Relaxed structures from a DFT study of interstitial Cu at the coherent twin boundary on (111) in C (Fd-3m)

They can include metastable forms and reference structures, such as a clean host or a free molecule. Learned potentials proposed many of the starting structures, and made any amorphous part.

A guest at one site (C432Cu, charge +1), relaxed in r2SCAN:
433
Lattice="7.5515 -4.3599 0 0 8.7197 0 0 0 37.0507" pbc="T T T"
C 3.776 -2.179 1.532
C 6.293 -2.179 1.532
C 0 0 1.532
C 2.517 0 1.532
C 5.035 0 1.532
C 1.259 2.18 1.532
C 3.776 2.18 1.532
C 6.293 2.181 1.532
C 0 4.36 1.532
C 2.517 4.36 1.532
C 5.035 4.36 1.532
C 1.259 6.54 1.532
C 5.035 -2.906 2.044
C 1.259 -0.726 2.044
C 3.776 -0.726 2.044
C 6.293 -0.726 2.044
C 0 1.454 2.044
C 2.517 1.454 2.044
C 5.034 1.454 2.044
C 1.259 3.634 2.044
C 3.776 3.634 2.044
C 6.293 3.634 2.044
C 0 5.814 2.044
C 2.517 5.814 2.044
C 5.035 -2.906 3.582
C 1.259 -0.726 3.582
C 3.776 -0.726 3.582
C 6.293 -0.726 3.582
C 0 1.454 3.582
C 2.517 1.454 3.582
C 5.035 1.454 3.582
C 1.259 3.634 3.582
C 3.776 3.634 3.582
C 6.293 3.634 3.582
C 0 5.814 3.582
C 2.517 5.814 3.582
C 6.293 -3.633 4.094
C 2.517 -1.453 4.094
C 5.035 -1.453 4.094
C 1.259 0.727 4.094
C 3.776 0.727 4.094
C 6.293 0.727 4.094
C 0 2.907 4.094
C 2.517 2.907 4.094
C 5.035 2.907 4.094
C 1.259 5.087 4.094
C 3.776 5.087 4.094
C 0 7.267 4.094
C 6.293 -3.633 5.632
C 2.517 -1.453 5.632
C 5.035 -1.453 5.632
C 1.259 0.727 5.632
C 3.776 0.727 5.632
C 6.293 0.727 5.632
C 0 2.907 5.632
C 2.517 2.907 5.632
C 5.035 2.907 5.632
C 1.259 5.087 5.632
C 3.776 5.087 5.632
C 0 7.267 5.632
C 3.776 -2.179 6.144
C 6.293 -2.179 6.144
C 0 0 6.144
C 2.517 0 6.144
C 5.035 0 6.144
C 1.259 2.18 6.144
C 3.776 2.18 6.144
C 6.293 2.18 6.144
C 0 4.36 6.144
C 2.517 4.36 6.144
C 5.035 4.36 6.144
C 1.259 6.54 6.144
C 3.776 -2.179 7.681
C 6.293 -2.179 7.681
C 0 0 7.681
C 2.517 0 7.681
C 5.035 0 7.681
C 1.259 2.18 7.681
C 3.776 2.18 7.681
C 6.293 2.18 7.681
C 0 4.36 7.681
C 2.517 4.36 7.681
C 5.035 4.36 7.681
C 1.259 6.54 7.681
C 5.035 -2.906 8.197
C 1.259 -0.726 8.197
C 3.776 -0.726 8.197
C 6.293 -0.726 8.197
C 0 1.454 8.197
C 2.517 1.454 8.197
C 5.035 1.454 8.197
C 1.259 3.634 8.197
C 3.776 3.634 8.197
C 6.293 3.634 8.197
C 0 5.814 8.197
C 2.517 5.814 8.197
C 5.035 -2.906 9.759
C 1.259 -0.726 9.759
C 3.776 -0.726 9.759
C 6.293 -0.726 9.759
C 0 1.454 9.759
C 2.517 1.454 9.759
C 5.035 1.454 9.759
C 1.259 3.634 9.759
C 3.776 3.634 9.759
C 6.293 3.634 9.759
C 0 5.814 9.759
C 2.517 5.814 9.759
C 3.776 -2.179 10.274
C 6.293 -2.179 10.274
C 0 0 10.274
C 2.517 0 10.274
C 5.035 0 10.274
C 1.259 2.18 10.274
C 3.776 2.18 10.274
C 6.293 2.18 10.274
C 0 4.36 10.274
C 2.517 4.36 10.274
C 5.035 4.36 10.274
C 1.259 6.54 10.274
C 3.776 -2.179 11.811
C 6.293 -2.179 11.811
C 0 0 11.811
C 2.517 0 11.811
C 5.035 0 11.811
C 1.259 2.18 11.811
C 3.776 2.18 11.811
C 6.293 2.18 11.811
C 0 4.36 11.811
C 2.517 4.36 11.811
C 5.035 4.36 11.811
C 1.259 6.54 11.811
C 6.293 -3.633 12.323
C 2.517 -1.453 12.323
C 5.035 -1.453 12.323
C 1.259 0.727 12.323
C 3.776 0.727 12.323
C 6.293 0.727 12.323
C 0 2.907 12.323
C 2.517 2.907 12.323
C 5.035 2.907 12.323
C 1.259 5.087 12.323
C 3.776 5.087 12.323
C 0 7.267 12.323
C 6.293 -3.633 13.861
C 2.517 -1.453 13.861
C 5.035 -1.453 13.861
C 1.259 0.727 13.861
C 3.776 0.727 13.861
C 6.293 0.727 13.861
C 0 2.907 13.861
C 2.517 2.907 13.861
C 5.035 2.907 13.861
C 1.259 5.087 13.861
C 3.776 5.087 13.861
C 0 7.267 13.861
C 5.035 -2.906 14.373
C 1.259 -0.726 14.373
C 3.776 -0.726 14.373
C 6.293 -0.726 14.373
C 0 1.454 14.373
C 2.517 1.454 14.373
C 5.035 1.454 14.373
C 1.259 3.634 14.373
C 3.776 3.634 14.373
C 6.293 3.634 14.373
C 0 5.814 14.373
C 2.517 5.814 14.373
C 5.035 -2.906 15.912
C 1.259 -0.726 15.911
C 3.776 -0.726 15.911
C 6.293 -0.726 15.911
C 0 1.454 15.911
C 2.517 1.454 15.912
C 5.034 1.454 15.911
C 1.259 3.634 15.911
C 3.776 3.634 15.911
C 6.293 3.634 15.911
C 0 5.814 15.912
C 2.517 5.814 15.911
C 3.776 -2.179 16.424
C 6.293 -2.179 16.424
C 0 0 16.423
C 2.517 0 16.424
C 5.035 0 16.423
C 1.259 2.18 16.424
C 3.776 2.18 16.424
C 6.293 2.181 16.424
C 0 4.36 16.424
C 2.517 4.36 16.423
C 5.035 4.36 16.424
C 1.259 6.54 16.424
C 3.776 -2.18 17.962
C 6.293 -2.179 17.962
C 0 0.001 17.962
C 2.517 0 17.962
C 5.035 0.001 17.961
C 1.259 2.18 17.962
C 3.776 2.18 17.962
C 6.293 2.181 17.962
C 0 4.361 17.962
C 2.517 4.36 17.961
C 5.035 4.36 17.962
C 1.259 6.54 17.962
C 6.293 -3.633 18.474
C 2.518 -1.453 18.474
C 5.035 -1.453 18.474
C 1.259 0.727 18.474
C 3.776 0.727 18.474
C 6.293 0.727 18.474
C 0 2.907 18.474
C 2.517 2.907 18.474
C 5.034 2.907 18.474
C 1.259 5.087 18.474
C 3.776 5.087 18.474
C 0 7.267 18.474
C 6.293 -3.633 20.012
C 2.518 -1.453 20.013
C 5.035 -1.453 20.011
C 1.259 0.727 20.012
C 3.776 0.727 20.011
C 6.293 0.728 20.011
C 0 2.908 20.013
C 2.517 2.907 20.011
C 5.034 2.907 20.013
C 1.259 5.088 20.011
C 3.776 5.086 20.011
C 0 7.267 20.012
C 5.035 -2.906 20.523
C 1.259 -0.726 20.525
C 3.777 -0.727 20.524
C 6.293 -0.725 20.524
C 0 1.454 20.525
C 2.517 1.453 20.523
C 5.033 1.453 20.524
C 1.259 3.635 20.524
C 3.775 3.633 20.524
C 6.293 3.633 20.525
C 0 5.814 20.523
C 2.519 5.813 20.524
C 5.035 -2.906 22.061
C 1.261 -0.727 22.064
C 3.779 -0.728 22.062
C 6.293 -0.723 22.062
C 0 1.456 22.064
C 2.517 1.454 22.061
C 5.032 1.452 22.062
C 1.259 3.637 22.062
C 3.773 3.632 22.062
C 6.291 3.633 22.064
C 0 5.814 22.061
C 2.52 5.812 22.062
C 3.78 -2.182 22.575
C 6.292 -2.174 22.572
C 0 0.001 22.575
C 2.522 -0.002 22.572
C 5.034 0.001 22.579
C 1.259 2.186 22.572
C 3.772 2.178 22.575
C 6.289 2.177 22.572
C 0 4.365 22.575
C 2.517 4.36 22.579
C 5.03 4.358 22.572
C 1.263 6.537 22.572
C 3.783 -2.184 24.114
C 6.291 -2.168 24.109
C 0 0.001 24.114
C 2.528 -0.003 24.109
C 5.034 0.001 24.123
C 1.261 2.191 24.109
C 3.769 2.176 24.114
C 6.285 2.173 24.109
C 0 4.369 24.114
C 2.517 4.36 24.123
C 5.024 4.357 24.109
C 1.267 6.533 24.109
C 6.278 -3.624 24.603
C 2.534 -1.463 24.62
C 5.035 -1.45 24.638
C 1.274 0.736 24.603
C 3.778 0.725 24.638
C 6.29 0.727 24.638
C 0 2.926 24.62
C 2.516 2.91 24.638
C 5.018 2.897 24.62
C 1.261 5.086 24.638
C 3.774 5.085 24.638
C 0 7.25 24.603
C 6.236 -3.6 26.115
C 1.316 0.76 26.115
C 0 7.201 26.115
C 2.563 -1.479 26.163
C 5.037 -1.447 26.19
C 3.78 0.721 26.19
C 6.286 0.727 26.19
C 2.514 2.913 26.19
C 4.989 2.881 26.163
C 0 2.96 26.163
C 1.266 5.086 26.19
C 3.772 5.081 26.19
C 1.35 -0.779 26.6
C 0 1.559 26.6
C 6.202 3.581 26.599
C 5.022 -2.899 26.706
C 3.789 -0.729 26.712
C 6.289 -0.714 26.712
C 5.026 1.444 26.712
C 2.53 1.461 26.706
C 1.263 3.646 26.712
C 3.763 3.631 26.712
C 0 5.799 26.706
C 2.526 5.804 26.712
Cu 0 0 27.503
C 5.022 -2.899 28.3
C 3.789 -0.729 28.294
C 6.289 -0.714 28.294
C 5.026 1.444 28.294
C 2.53 1.461 28.3
C 1.263 3.646 28.294
C 3.763 3.631 28.294
C 0 5.799 28.3
C 2.526 5.804 28.294
C 1.35 -0.779 28.406
C 0 1.559 28.406
C 6.202 3.581 28.407
C 2.563 -1.479 28.843
C 5.037 -1.447 28.816
C 3.78 0.721 28.816
C 6.286 0.727 28.816
C 2.514 2.913 28.816
C 4.989 2.881 28.843
C 0 2.96 28.843
C 1.266 5.086 28.816
C 3.772 5.081 28.816
C 6.236 -3.6 28.891
C 1.316 0.76 28.891
C 0 7.201 28.891
C 6.278 -3.624 30.403
C 2.534 -1.463 30.386
C 5.035 -1.45 30.368
C 1.274 0.736 30.403
C 3.778 0.725 30.368
C 6.29 0.727 30.368
C 0 2.926 30.386
C 2.516 2.91 30.368
C 5.018 2.897 30.386
C 1.261 5.086 30.368
C 3.774 5.085 30.368
C 0 7.25 30.403
C 3.783 -2.184 30.892
C 6.291 -2.168 30.897
C 0 0.001 30.893
C 2.528 -0.003 30.897
C 5.034 0.001 30.883
C 1.261 2.191 30.897
C 3.769 2.176 30.892
C 6.285 2.173 30.897
C 0 4.369 30.892
C 2.517 4.36 30.883
C 5.024 4.357 30.897
C 1.267 6.533 30.897
C 3.78 -2.182 32.431
C 6.292 -2.174 32.434
C 0 0.001 32.431
C 2.522 -0.002 32.434
C 5.034 0.001 32.428
C 1.259 2.186 32.434
C 3.772 2.178 32.431
C 6.289 2.177 32.434
C 0 4.365 32.431
C 2.517 4.36 32.428
C 5.03 4.358 32.434
C 1.263 6.537 32.434
C 5.035 -2.906 32.945
C 1.261 -0.727 32.943
C 3.779 -0.728 32.944
C 6.293 -0.723 32.944
C 0 1.456 32.943
C 2.517 1.454 32.945
C 5.032 1.452 32.944
C 1.259 3.637 32.944
C 3.773 3.632 32.944
C 6.291 3.633 32.943
C 0 5.814 32.945
C 2.52 5.812 32.944
C 5.035 -2.906 34.483
C 1.259 -0.726 34.481
C 3.777 -0.727 34.482
C 6.293 -0.725 34.482
C 0 1.454 34.481
C 2.517 1.453 34.483
C 5.033 1.453 34.482
C 1.259 3.635 34.482
C 3.775 3.633 34.482
C 6.293 3.633 34.481
C 0 5.814 34.483
C 2.519 5.813 34.482
C 6.293 -3.633 34.994
C 2.518 -1.453 34.994
C 5.035 -1.453 34.995
C 1.259 0.727 34.994
C 3.776 0.727 34.995
C 6.293 0.728 34.995
C 0 2.908 34.994
C 2.517 2.907 34.995
C 5.034 2.907 34.994
C 1.259 5.088 34.995
C 3.776 5.086 34.995
C 0 7.267 34.994
C 6.293 -3.633 36.532
C 2.518 -1.453 36.532
C 5.035 -1.453 36.533
C 1.259 0.727 36.532
C 3.776 0.727 36.533
C 6.293 0.727 36.533
C 0 2.907 36.532
C 2.517 2.907 36.533
C 5.034 2.907 36.532
C 1.259 5.087 36.533
C 3.776 5.087 36.533
C 0 7.267 36.532
C 3.776 -2.18 37.044
C 6.293 -2.179 37.044
C 0 0.001 37.044
C 2.517 0 37.044
C 5.035 0.001 37.045
C 1.259 2.18 37.044
C 3.776 2.18 37.044
C 6.293 2.181 37.044
C 0 4.361 37.044
C 2.517 4.36 37.045
C 5.035 4.36 37.044
C 1.259 6.54 37.044

A guest at one site (C432Cu, charge +1), relaxed in r2SCAN:
433
Lattice="7.5515 -4.3599 0 0 8.7197 0 0 0 37.0507" pbc="T T T"
C 3.775 -2.178 1.486
C 6.292 -2.178 1.487
C 0 0.002 1.487
C 2.517 0.002 1.487
C 5.034 0.002 1.486
C 1.259 2.181 1.487
C 3.776 2.182 1.487
C 6.293 2.182 1.486
C 0 4.361 1.486
C 2.517 4.361 1.486
C 5.035 4.362 1.486
C 1.259 6.541 1.487
C 5.033 -2.904 1.998
C 1.259 -0.725 1.999
C 3.775 -0.725 1.998
C 6.292 -0.724 1.998
C 0 1.455 1.999
C 2.518 1.455 1.999
C 5.036 1.456 1.998
C 1.259 3.634 1.998
C 3.777 3.636 1.998
C 6.293 3.635 1.998
C 0 5.813 1.998
C 2.517 5.813 1.998
C 5.031 -2.903 3.537
C 7.549 -2.904 3.538
C 1.259 -0.727 3.538
C 3.775 -0.725 3.535
C 6.29 -0.723 3.537
C 2.519 1.456 3.538
C 5.037 1.457 3.537
C 1.259 3.634 3.535
C 3.778 3.637 3.537
C 6.293 3.635 3.535
C 0 5.812 3.537
C 2.517 5.812 3.537
C 6.288 -3.629 4.047
C 5.03 -1.449 4.049
C 7.547 -1.448 4.047
C 1.259 0.728 4.049
C 3.781 0.73 4.047
C 2.521 2.911 4.047
C 5.039 2.911 4.049
C 1.259 5.083 4.049
C -0.001 7.263 4.047
C 2.518 7.263 4.047
C 6.293 0.728 4.053
C 3.776 5.088 4.053
C 6.282 -3.628 5.583
C 5.027 -1.447 5.589
C 7.543 -1.444 5.583
C 1.259 0.728 5.588
C 3.786 0.732 5.583
C 6.293 0.728 5.598
C 2.526 2.916 5.583
C 5.041 2.912 5.589
C 7.549 2.897 5.583
C 1.259 5.08 5.589
C 3.776 5.088 5.598
C 2.519 7.257 5.583
C 6.276 -2.169 6.095
C 2.532 -0.007 6.077
C 5.036 0.004 6.112
C 7.549 0.002 6.112
C 1.259 2.199 6.077
C 3.793 2.191 6.095
C 6.294 2.179 6.112
C 2.52 4.362 6.112
C 5.032 4.364 6.112
C 7.537 4.353 6.077
C 1.259 6.522 6.095
C 3.775 6.539 6.112
C 6.247 -2.152 7.638
C 2.574 -0.031 7.59
C 1.259 2.248 7.59
C 3.821 2.208 7.638
C 7.494 4.328 7.59
C 1.259 6.489 7.638
C 5.038 0.007 7.665
C 7.545 0.002 7.665
C 6.296 2.175 7.665
C 2.524 4.362 7.665
C 5.03 4.367 7.665
C 3.773 6.535 7.665
C 7.46 -2.852 8.074
C 2.608 1.507 8.074
C 1.259 7.89 8.074
C 3.788 -0.732 8.181
C 6.284 -0.715 8.187
C 7.547 1.442 8.187
C 5.047 1.458 8.187
C 1.259 3.649 8.181
C 3.785 3.645 8.187
C 6.28 3.628 8.181
C 2.521 5.802 8.187
C 5.021 5.818 8.187
Cu 1.258 0.728 8.978
C 3.788 -0.732 9.774
C 6.284 -0.715 9.768
C 7.547 1.442 9.768
C 5.047 1.458 9.768
C 1.259 3.649 9.774
C 3.785 3.645 9.768
C 6.28 3.628 9.774
C 2.521 5.802 9.768
C 5.021 5.818 9.768
C 7.46 -2.852 9.881
C 2.608 1.507 9.881
C 1.259 7.89 9.881
C 6.247 -2.152 10.317
C 5.038 0.007 10.29
C 7.545 0.002 10.29
C 3.821 2.208 10.317
C 6.296 2.175 10.29
C 2.524 4.362 10.29
C 5.03 4.367 10.29
C 1.259 6.489 10.317
C 3.773 6.535 10.291
C 2.574 -0.031 10.365
C 1.259 2.248 10.365
C 7.494 4.328 10.365
C 5.036 0.004 11.843
C 7.549 0.002 11.843
C 6.294 2.179 11.843
C 2.52 4.362 11.843
C 5.032 4.364 11.843
C 3.775 6.539 11.843
C 6.276 -2.169 11.861
C 2.532 -0.007 11.878
C 1.259 2.199 11.878
C 3.793 2.191 11.861
C 7.537 4.353 11.878
C 1.259 6.522 11.861
C 6.282 -3.628 12.372
C 5.027 -1.447 12.366
C 7.543 -1.444 12.372
C 1.259 0.728 12.367
C 3.786 0.732 12.372
C 6.293 0.728 12.357
C 2.526 2.916 12.372
C 5.041 2.912 12.366
C 7.549 2.897 12.372
C 1.259 5.08 12.366
C 3.776 5.088 12.357
C 2.519 7.257 12.372
C 6.288 -3.629 13.908
C 5.03 -1.449 13.906
C 7.547 -1.448 13.908
C 1.259 0.728 13.906
C 3.781 0.73 13.908
C 6.293 0.728 13.902
C 2.521 2.911 13.908
C 5.039 2.911 13.906
C 1.259 5.083 13.906
C 3.776 5.088 13.902
C -0.001 7.263 13.908
C 2.518 7.263 13.908
C 5.031 -2.903 14.418
C 7.549 -2.904 14.417
C 1.259 -0.727 14.417
C 3.775 -0.725 14.42
C 6.29 -0.723 14.418
C 2.519 1.456 14.417
C 5.037 1.457 14.418
C 1.259 3.634 14.42
C 3.778 3.637 14.418
C 6.293 3.635 14.42
C 0 5.812 14.418
C 2.517 5.812 14.418
C 5.033 -2.904 15.957
C 1.259 -0.725 15.956
C 3.775 -0.725 15.957
C 6.292 -0.724 15.957
C 0 1.455 15.956
C 2.518 1.455 15.956
C 5.036 1.456 15.957
C 1.259 3.634 15.957
C 3.777 3.636 15.957
C 6.293 3.635 15.957
C 0 5.813 15.957
C 2.517 5.813 15.957
C 3.775 -2.178 16.469
C 6.292 -2.178 16.468
C 0 0.002 16.468
C 2.517 0.002 16.468
C 5.034 0.002 16.469
C 1.259 2.181 16.468
C 3.776 2.182 16.468
C 6.293 2.182 16.469
C 0 4.361 16.469
C 2.517 4.361 16.469
C 5.035 4.362 16.469
C 1.259 6.541 16.468
C 3.775 -2.178 18.007
C 6.293 -2.178 18.007
C 0 0.002 18.007
C 2.517 0.002 18.007
C 5.034 0.002 18.007
C 1.259 2.181 18.007
C 3.776 2.182 18.007
C 6.293 2.182 18.007
C 0 4.361 18.007
C 2.517 4.361 18.007
C 5.034 4.362 18.007
C 1.259 6.541 18.007
C 6.293 -3.631 18.519
C 2.517 -1.452 18.519
C 5.034 -1.452 18.519
C 1.259 0.728 18.519
C 3.776 0.728 18.519
C 6.293 0.728 18.519
C 0 2.908 18.519
C 2.517 2.908 18.519
C 5.034 2.908 18.519
C 1.259 5.088 18.519
C 3.776 5.088 18.519
C 0 7.268 18.519
C 6.293 -3.631 20.057
C 2.517 -1.452 20.057
C 5.034 -1.452 20.057
C 1.259 0.728 20.057
C 3.776 0.728 20.057
C 6.293 0.728 20.057
C 0 2.908 20.057
C 2.517 2.908 20.057
C 5.034 2.908 20.057
C 1.259 5.088 20.057
C 3.776 5.088 20.057
C 0 7.268 20.057
C 5.034 -2.905 20.569
C 1.259 -0.725 20.569
C 3.776 -0.725 20.569
C 6.293 -0.725 20.569
C 0 1.455 20.569
C 2.517 1.455 20.569
C 5.034 1.455 20.569
C 1.259 3.635 20.569
C 3.776 3.635 20.569
C 6.293 3.635 20.569
C 0 5.815 20.569
C 2.517 5.815 20.569
C 5.034 -2.905 22.107
C 1.259 -0.725 22.107
C 3.776 -0.725 22.107
C 6.293 -0.725 22.107
C 0 1.455 22.107
C 2.517 1.455 22.107
C 5.034 1.455 22.107
C 1.259 3.635 22.107
C 3.776 3.635 22.107
C 6.293 3.635 22.107
C 0 5.815 22.107
C 2.517 5.815 22.107
C 3.776 -2.178 22.619
C 6.293 -2.178 22.619
C 0 0.002 22.619
C 2.517 0.002 22.619
C 5.034 0.002 22.619
C 1.259 2.182 22.619
C 3.776 2.182 22.619
C 6.293 2.182 22.619
C 0 4.362 22.619
C 2.517 4.362 22.619
C 5.034 4.362 22.619
C 1.259 6.541 22.619
C 3.776 -2.178 24.157
C 6.293 -2.178 24.157
C 0 0.002 24.157
C 2.517 0.002 24.157
C 5.034 0.002 24.157
C 1.259 2.182 24.157
C 3.776 2.182 24.157
C 6.293 2.182 24.157
C 0 4.362 24.157
C 2.517 4.362 24.157
C 5.034 4.362 24.157
C 1.259 6.541 24.157
C 6.293 -3.632 24.669
C 2.517 -1.452 24.669
C 5.034 -1.452 24.669
C 1.259 0.728 24.669
C 3.776 0.728 24.669
C 6.293 0.728 24.669
C 0 2.908 24.669
C 2.517 2.908 24.669
C 5.034 2.908 24.669
C 1.259 5.088 24.669
C 3.776 5.088 24.669
C 0 7.268 24.669
C 6.293 -3.632 26.206
C 2.517 -1.452 26.206
C 5.034 -1.452 26.206
C 1.259 0.728 26.206
C 3.776 0.728 26.206
C 6.293 0.728 26.206
C 0 2.908 26.206
C 2.517 2.908 26.206
C 5.034 2.908 26.206
C 1.259 5.088 26.206
C 3.776 5.088 26.206
C 0 7.268 26.206
C 5.034 -2.905 26.722
C 1.259 -0.725 26.722
C 3.776 -0.725 26.722
C 6.293 -0.725 26.722
C 0 1.455 26.722
C 2.517 1.455 26.722
C 5.034 1.455 26.722
C 1.259 3.635 26.722
C 3.776 3.635 26.722
C 6.293 3.635 26.722
C 0 5.815 26.722
C 2.517 5.815 26.722
C 5.034 -2.905 28.284
C 1.259 -0.725 28.284
C 3.776 -0.725 28.284
C 6.293 -0.725 28.284
C 0 1.455 28.284
C 2.517 1.455 28.284
C 5.034 1.455 28.284
C 1.259 3.635 28.284
C 3.776 3.635 28.284
C 6.293 3.635 28.284
C 0 5.815 28.284
C 2.517 5.815 28.284
C 6.293 -3.632 28.8
C 2.517 -1.452 28.8
C 5.034 -1.452 28.8
C 1.259 0.728 28.8
C 3.776 0.728 28.8
C 6.293 0.728 28.8
C 0 2.908 28.8
C 2.517 2.908 28.8
C 5.034 2.908 28.8
C 1.259 5.088 28.8
C 3.776 5.088 28.8
C 0 7.268 28.8
C 6.293 -3.632 30.336
C 2.517 -1.452 30.336
C 5.034 -1.452 30.336
C 1.259 0.728 30.336
C 3.776 0.728 30.336
C 6.293 0.728 30.336
C 0 2.908 30.336
C 2.517 2.908 30.336
C 5.034 2.908 30.336
C 1.259 5.088 30.336
C 3.776 5.088 30.336
C 0 7.268 30.336
C 3.776 -2.178 30.849
C 6.293 -2.178 30.849
C 0 0.002 30.849
C 2.517 0.002 30.849
C 5.034 0.002 30.849
C 1.259 2.182 30.849
C 3.776 2.182 30.849
C 6.293 2.182 30.849
C 0 4.362 30.849
C 2.517 4.362 30.849
C 5.034 4.362 30.849
C 1.259 6.541 30.849
C 3.776 -2.178 32.387
C 6.293 -2.178 32.387
C 0 0.002 32.387
C 2.517 0.002 32.387
C 5.034 0.002 32.387
C 1.259 2.182 32.387
C 3.776 2.182 32.387
C 6.293 2.182 32.387
C 0 4.362 32.387
C 2.517 4.362 32.387
C 5.034 4.362 32.387
C 1.259 6.541 32.387
C 5.034 -2.905 32.899
C 1.259 -0.725 32.899
C 3.776 -0.725 32.899
C 6.293 -0.725 32.899
C 0 1.455 32.899
C 2.517 1.455 32.899
C 5.034 1.455 32.899
C 1.259 3.635 32.899
C 3.776 3.635 32.899
C 6.293 3.635 32.899
C 0 5.815 32.899
C 2.517 5.815 32.899
C 5.034 -2.905 34.437
C 1.259 -0.725 34.437
C 3.776 -0.725 34.437
C 6.293 -0.725 34.437
C 0 1.455 34.437
C 2.517 1.455 34.437
C 5.034 1.455 34.437
C 1.259 3.635 34.437
C 3.776 3.635 34.437
C 6.293 3.635 34.437
C 0 5.815 34.437
C 2.517 5.815 34.437
C 6.293 -3.631 34.949
C 2.517 -1.452 34.949
C 5.034 -1.452 34.949
C 1.259 0.728 34.949
C 3.776 0.728 34.949
C 6.293 0.728 34.949
C 0 2.908 34.949
C 2.517 2.908 34.949
C 5.034 2.908 34.949
C 1.259 5.088 34.949
C 3.776 5.088 34.949
C 0 7.268 34.949
C 6.293 -3.631 36.487
C 2.517 -1.452 36.487
C 5.034 -1.452 36.487
C 1.259 0.728 36.487
C 3.776 0.728 36.487
C 6.293 0.728 36.487
C 0 2.908 36.487
C 2.517 2.908 36.487
C 5.034 2.908 36.487
C 1.259 5.088 36.487
C 3.776 5.088 36.487
C 0 7.268 36.487
C 3.775 -2.178 36.999
C 6.293 -2.178 36.999
C 0 0.002 36.999
C 2.517 0.002 36.999
C 5.034 0.002 36.999
C 1.259 2.181 36.999
C 3.776 2.182 36.999
C 6.293 2.182 36.999
C 0 4.361 36.999
C 2.517 4.361 36.999
C 5.034 4.362 36.999
C 1.259 6.541 36.999
